Relaxed structures from a DFT study of the Σ3 (77-5)/(-1 -1 11)[1-10] asymmetric tilt grain boundary in fcc Ir

They can include metastable forms and reference structures, such as a clean host or a free molecule. Learned potentials proposed many of the starting structures, and made any amorphous part.

One form of the boundary (Ir71), relaxed in r2SCAN:
71
Lattice="2.7188 0 0 1.3594 15.0765 0.0026 1.3594 -3.7795 25.1069" pbc="T T T"
Ir 0 0 0
Ir 2.719 12.696 0.397
Ir 1.359 10.417 0.813
Ir 2.719 8.079 1.062
Ir 1.359 5.736 1.29
Ir 2.719 3.468 1.692
Ir 1.359 1.133 2.019
Ir 4.078 13.822 2.396
Ir 2.719 11.505 2.957
Ir 1.359 9.167 3.194
Ir 2.719 6.833 3.416
Ir 1.359 4.563 3.778
Ir 2.719 2.261 4.065
Ir 1.359 -0.096 4.342
Ir 1.359 10.782 5.326
Ir 1.359 7.83 5.493
Ir 4.078 13.358 5.872
Ir 2.719 5.595 6.001
Ir 1.359 3.342 6.153
Ir 2.719 1.002 6.379
Ir 2.719 9.172 7.211
Ir 2.719 11.755 7.507
Ir 1.359 -0.652 7.962
Ir 1.359 2.089 8.401
Ir 1.359 4.859 8.39
Ir 1.359 7.509 8.833
Ir 4.078 10.196 9.313
Ir 4.078 12.852 9.646
Ir 2.719 0.481 10.005
Ir 2.719 3.277 10.308
Ir 2.719 5.899 10.538
Ir 2.719 8.56 10.961
Ir 2.719 11.28 11.379
Ir 1.359 -1.098 11.694
Ir 1.359 1.662 12.056
Ir 1.359 4.339 12.418
Ir 4.078 6.963 12.689
Ir 4.078 9.639 13.052
Ir 4.078 12.399 13.414
Ir 2.719 0.021 13.729
Ir 2.719 2.741 14.146
Ir 2.719 5.402 14.569
Ir 2.719 8.024 14.8
Ir 2.719 10.82 15.103
Ir 1.359 -1.551 15.462
Ir 1.359 1.105 15.795
Ir 4.078 3.793 16.275
Ir 4.078 6.442 16.717
Ir 4.078 9.213 16.706
Ir 4.078 11.953 17.146
Ir 2.719 -0.453 17.601
Ir 2.719 2.129 17.897
Ir 2.719 10.299 18.729
Ir 4.078 7.96 18.955
Ir 2.719 5.706 19.106
Ir 1.359 -2.057 19.236
Ir 4.078 3.472 19.615
Ir 4.078 0.519 19.782
Ir 4.078 11.397 20.765
Ir 2.719 9.04 21.043
Ir 4.078 6.738 21.329
Ir 2.719 4.469 21.691
Ir 4.078 2.134 21.914
Ir 2.719 -0.204 22.15
Ir 1.359 -2.521 22.711
Ir 4.078 10.168 23.088
Ir 2.719 7.834 23.415
Ir 4.078 5.565 23.818
Ir 2.719 3.223 24.045
Ir 4.078 0.884 24.295
Ir 2.719 -1.394 24.711

One form of the boundary (Ir70), relaxed in r2SCAN:
70
Lattice="2.7188 0 0 1.3594 15.0765 0.0026 -1.3594 -6.4933 24.7445" pbc="T T T"
Ir 1.359 0 0
Ir 1.359 12.732 0.264
Ir 2.719 10.439 0.659
Ir 1.359 8.093 1.022
Ir 2.719 5.733 1.405
Ir 1.359 3.434 1.834
Ir 2.719 1.099 2.119
Ir 2.719 13.839 2.362
Ir 1.359 11.553 2.728
Ir 2.719 9.209 3.053
Ir 1.359 6.823 3.432
Ir 2.719 4.52 3.985
Ir 1.359 2.189 4.252
Ir 0 -0.149 4.477
Ir 2.719 12.644 4.824
Ir 1.359 10.34 5.099
Ir 2.719 7.991 5.375
Ir 1.359 3.84 6.356
Ir 1.359 0.812 6.559
Ir 1.359 6.404 6.935
Ir 0 -1.415 7.075
Ir 2.719 11.408 7.186
Ir 1.359 9.083 7.42
Ir 0 2.225 8.21
Ir 2.719 4.799 8.548
Ir 2.719 7.458 9.036
Ir 1.359 -2.179 9.427
Ir 2.719 10.139 9.444
Ir 1.359 0.514 9.807
Ir 1.359 3.241 10.305
Ir 1.359 5.905 10.728
Ir 1.359 8.576 11.111
Ir 1.359 11.332 11.33
Ir 0 -1.101 11.531
Ir 0 1.593 11.925
Ir 0 4.294 12.373
Ir 2.719 6.995 12.821
Ir 2.719 9.689 13.214
Ir 1.359 -2.744 13.416
Ir 1.359 0.011 13.635
Ir 1.359 2.682 14.018
Ir 1.359 5.347 14.441
Ir 1.359 8.073 14.939
Ir 0 -1.551 15.302
Ir 1.359 10.766 15.318
Ir 0 1.13 15.709
Ir 0 3.789 16.197
Ir 2.719 6.363 16.535
Ir 1.359 -0.495 17.326
Ir 0 -2.82 17.559
Ir 2.719 10.002 17.67
Ir 1.359 2.184 17.81
Ir 1.359 7.776 18.187
Ir 1.359 4.747 18.389
Ir 0 0.597 19.37
Ir 1.359 -1.752 19.647
Ir 0 -4.057 19.922
Ir 2.719 8.737 20.269
Ir 1.359 6.399 20.493
Ir 0 4.068 20.761
Ir 1.359 1.765 21.314
Ir 0 -0.621 21.692
Ir 1.359 -2.965 22.017
Ir 0 -5.251 22.384
Ir 0 7.488 22.627
Ir 1.359 5.154 22.911
Ir 0 2.854 23.341
Ir 1.359 0.494 23.723
Ir 0 -1.852 24.086
Ir 1.359 -4.144 24.482

One form of the boundary (Ir70), relaxed in r2SCAN:
70
Lattice="2.7188 0 0 1.3594 15.0765 -0.0129 0 -1.731 24.8475" pbc="T T T"
Ir 0 0 0
Ir 2.719 12.734 0.24
Ir 1.359 10.392 0.488
Ir 2.719 8.089 0.988
Ir 1.359 5.736 1.61
Ir 2.719 3.396 1.924
Ir 1.359 1.075 2.12
Ir 1.359 13.811 2.358
Ir 2.719 11.466 2.56
Ir 1.359 9.275 3.004
Ir 2.719 7.068 3.48
Ir 1.359 4.329 4.054
Ir 2.719 2.013 4.345
Ir 1.359 -0.279 4.466
Ir 1.359 12.41 4.627
Ir 1.359 8.347 5.491
Ir 2.719 5.892 5.727
Ir 2.719 10.68 6.188
Ir 1.359 1.244 6.694
Ir 2.719 13.461 6.672
Ir 1.359 3.949 7.032
Ir 1.359 6.67 7.771
Ir 1.359 9.279 8.014
Ir 1.359 11.934 8.307
Ir 2.719 -0.329 8.549
Ir 2.719 2.326 8.791
Ir 2.719 4.975 9.275
Ir 2.719 7.757 9.768
Ir 2.719 10.404 10.065
Ir 2.719 13.113 10.318
Ir 1.359 0.722 10.642
Ir 1.359 3.377 10.948
Ir 1.359 6.092 11.369
Ir 1.359 8.842 11.828
Ir 1.359 11.527 12.107
Ir 1.359 14.2 12.41
Ir 2.719 1.798 12.739
Ir 2.719 4.482 13.018
Ir 2.719 7.233 13.477
Ir 2.719 9.947 13.898
Ir 2.719 12.602 14.204
Ir 1.359 0.211 14.528
Ir 1.359 2.921 14.781
Ir 1.359 5.567 15.079
Ir 1.359 8.349 15.571
Ir 1.359 10.998 16.055
Ir 1.359 13.653 16.297
Ir 2.719 1.391 16.539
Ir 2.719 4.046 16.832
Ir 2.719 6.655 17.075
Ir 2.719 9.375 17.814
Ir 1.359 -0.137 18.174
Ir 2.719 12.08 18.152
Ir 1.359 2.644 18.658
Ir 1.359 7.432 19.119
Ir 2.719 4.978 19.355
Ir 2.719 0.914 20.219
Ir 2.719 13.603 20.38
Ir 1.359 11.311 20.501
Ir 2.719 8.995 20.792
Ir 1.359 6.256 21.366
Ir 2.719 4.049 21.842
Ir 1.359 1.858 22.286
Ir 2.719 -0.487 22.488
Ir 2.719 12.249 22.726
Ir 1.359 9.928 22.922
Ir 2.719 7.589 23.236
Ir 1.359 5.235 23.858
Ir 2.719 2.932 24.358
Ir 1.359 0.591 24.606

One form of the boundary (Ir70), relaxed in r2SCAN:
70
Lattice="2.7188 0 0 -1.3594 15.0765 0.002 -1.3594 -6.7426 24.9152" pbc="T T T"
Ir 1.359 0 -0.002
Ir 1.359 12.719 0.196
Ir 0 10.455 0.622
Ir 1.359 8.109 1.004
Ir 0 5.705 1.433
Ir 1.359 3.406 1.978
Ir 0 1.072 2.111
Ir 0 13.804 2.299
Ir 1.359 11.533 2.708
Ir 0 9.251 3.051
Ir 1.359 6.91 3.359
Ir 0 2.637 4.335
Ir 0 -0.228 4.38
Ir 0 12.648 4.754
Ir 0 5.244 4.87
Ir 1.359 10.405 5.153
Ir 0 7.997 5.409
Ir 1.359 0.986 6.2
Ir 1.359 3.6 6.513
Ir 1.359 6.281 6.966
Ir 0 11.664 7.195
Ir -1.359 9.176 7.437
Ir 0 -0.847 7.822
Ir 0 1.96 8.303
Ir 0 4.658 8.651
Ir 0 7.385 9.009
Ir 0 10.055 9.477
Ir 1.359 -2.354 9.62
Ir 1.359 0.34 9.95
Ir 1.359 3.082 10.377
Ir -1.359 5.77 10.745
Ir -1.359 8.459 11.148
Ir -1.359 11.179 11.431
Ir 0 -1.238 11.695
Ir 0 1.454 12.059
Ir 0 4.169 12.458
Ir 0 6.883 12.857
Ir 0 9.575 13.221
Ir 1.359 -2.842 13.485
Ir 1.359 -0.121 13.768
Ir 1.359 2.567 14.171
Ir -1.359 5.255 14.539
Ir -1.359 7.998 14.966
Ir -1.359 10.691 15.296
Ir 0 -1.718 15.439
Ir 0 0.952 15.907
Ir 0 3.679 16.265
Ir 0 6.378 16.613
Ir 0 9.184 17.094
Ir 1.359 -0.839 17.479
Ir 0 -3.327 17.721
Ir -1.359 2.056 17.95
Ir -1.359 4.737 18.403
Ir -1.359 7.351 18.716
Ir 0 0.34 19.507
Ir -1.359 -2.068 19.763
Ir 0 3.093 20.046
Ir 0 -4.311 20.162
Ir 0 8.565 20.536
Ir 0 5.7 20.581
Ir -1.359 1.427 21.557
Ir 0 -0.914 21.865
Ir -1.359 -3.196 22.208
Ir 0 -5.467 22.617
Ir 0 7.265 22.805
Ir -1.359 4.931 22.938
Ir 0 2.632 23.483
Ir -1.359 0.229 23.912
Ir 0 -2.117 24.294
Ir -1.359 -4.382 24.72
